Relaxed structures from a DFT study of a free-standing 1.28 nm diameter [001] nanowire of WSi2 (I4/mmm); 75 atoms per repeat

They can include metastable forms, forms that only their symmetry keeps from distorting, and reference structures, such as a clean host or a free molecule. Many lattices were held, and may come from another functional.

A wire (50 Si and 25 W atoms), relaxed in PBEsol:
75
Lattice="7.8023 0 0 0 23.9 0 0 -11.95 20.698" pbc="T F F"
Si 2.59 5.975 4.001
Si 5.212 5.975 4.001
W 0 5.975 4.131
Si 1.264 4.386 5.578
Si 6.539 4.386 5.578
W 3.901 4.461 5.644
W 3.901 7.489 5.644
Si 1.264 7.564 5.578
Si 6.539 7.564 5.578
Si 2.638 2.77 7.144
Si 5.164 2.77 7.144
Si 2.638 9.18 7.144
Si 5.164 9.18 7.144
W 0 2.871 7.246
W 0 5.975 7.242
Si 2.595 5.975 7.156
Si 5.207 5.975 7.156
W 0 9.079 7.246
Si 1.315 4.374 8.748
Si 6.488 4.374 8.748
Si 1.315 7.576 8.748
Si 6.488 7.576 8.748
Si 1.264 1.204 8.76
Si 6.539 1.204 8.76
W 3.901 1.27 8.835
W 3.901 4.404 8.778
W 3.901 7.546 8.778
Si 1.264 10.746 8.76
W 3.901 10.68 8.835
Si 6.539 10.746 8.76
Si 2.59 -0.373 10.349
Si 5.212 -0.373 10.349
W 0 -0.243 10.349
Si 2.595 2.782 10.349
Si 5.207 2.782 10.349
W 0 2.868 10.349
W 0 5.975 10.349
Si 2.574 5.975 10.349
Si 5.229 5.975 10.349
W 0 9.082 10.349
Si 2.595 9.168 10.349
Si 5.207 9.168 10.349
W 0 12.193 10.349
Si 2.59 12.323 10.349
Si 5.212 12.323 10.349
Si 1.264 1.204 11.938
Si 6.539 1.204 11.938
W 3.901 1.27 11.863
Si 1.315 4.374 11.95
W 3.901 4.404 11.92
Si 6.488 4.374 11.95
W 3.901 7.546 11.92
Si 1.315 7.576 11.95
Si 6.488 7.576 11.95
Si 1.264 10.746 11.938
W 3.901 10.68 11.863
Si 6.539 10.746 11.938
W 0 2.871 13.452
W 0 5.975 13.456
Si 2.595 5.975 13.542
Si 5.207 5.975 13.542
W 0 9.079 13.452
Si 2.638 2.77 13.554
Si 5.164 2.77 13.554
Si 2.638 9.18 13.554
Si 5.164 9.18 13.554
Si 1.264 4.386 15.12
Si 6.539 4.386 15.12
W 3.901 4.461 15.054
W 3.901 7.489 15.054
Si 1.264 7.564 15.12
Si 6.539 7.564 15.12
W 0 5.975 16.567
Si 2.59 5.975 16.697
Si 5.212 5.975 16.697

A wire (50 Si and 25 W atoms), relaxed in r2SCAN:
75
Lattice="7.8023 0 0 0 23.9 0 0 -11.95 20.698" pbc="T F F"
Si 2.59 5.975 3.994
Si 5.212 5.975 3.994
W 0 5.975 4.119
Si 1.264 4.391 5.575
Si 6.538 4.391 5.575
W 3.901 4.463 5.643
W 3.901 7.487 5.643
Si 1.264 7.559 5.575
Si 6.538 7.559 5.575
Si 2.637 2.77 7.144
Si 5.165 2.77 7.144
Si 2.637 9.18 7.144
Si 5.165 9.18 7.144
W 0 2.868 7.242
W 0 5.975 7.234
Si 2.597 5.975 7.152
Si 5.205 5.975 7.152
W 0 9.082 7.242
Si 1.313 4.372 8.746
Si 6.49 4.372 8.746
Si 1.313 7.578 8.746
Si 6.49 7.578 8.746
Si 1.264 1.2 8.765
Si 6.538 1.2 8.765
W 3.901 1.269 8.837
W 3.901 4.402 8.776
W 3.901 7.548 8.776
Si 1.264 10.75 8.765
W 3.901 10.681 8.837
Si 6.538 10.75 8.765
Si 2.59 -0.38 10.349
Si 5.212 -0.38 10.349
W 0 -0.255 10.349
Si 2.597 2.778 10.349
Si 5.205 2.778 10.349
W 0 2.86 10.349
W 0 5.975 10.349
Si 2.576 5.975 10.349
Si 5.227 5.975 10.349
W 0 9.09 10.349
Si 2.597 9.172 10.349
Si 5.205 9.172 10.349
W 0 12.205 10.349
Si 2.59 12.33 10.349
Si 5.212 12.33 10.349
Si 1.264 1.2 11.933
Si 6.538 1.2 11.933
W 3.901 1.269 11.861
W 3.901 4.402 11.922
W 3.901 7.548 11.922
Si 1.264 10.75 11.933
W 3.901 10.681 11.861
Si 6.538 10.75 11.933
Si 1.313 4.372 11.952
Si 6.49 4.372 11.952
Si 1.313 7.578 11.952
Si 6.49 7.578 11.952
W 0 2.868 13.456
W 0 5.975 13.464
Si 2.597 5.975 13.546
Si 5.205 5.975 13.546
W 0 9.082 13.456
Si 2.637 2.77 13.554
Si 5.165 2.77 13.554
Si 2.637 9.18 13.554
Si 5.165 9.18 13.554
Si 1.264 4.391 15.123
Si 6.538 4.391 15.123
W 3.901 4.463 15.055
W 3.901 7.487 15.055
Si 1.264 7.559 15.123
Si 6.538 7.559 15.123
W 0 5.975 16.579
Si 2.59 5.975 16.704
Si 5.212 5.975 16.704
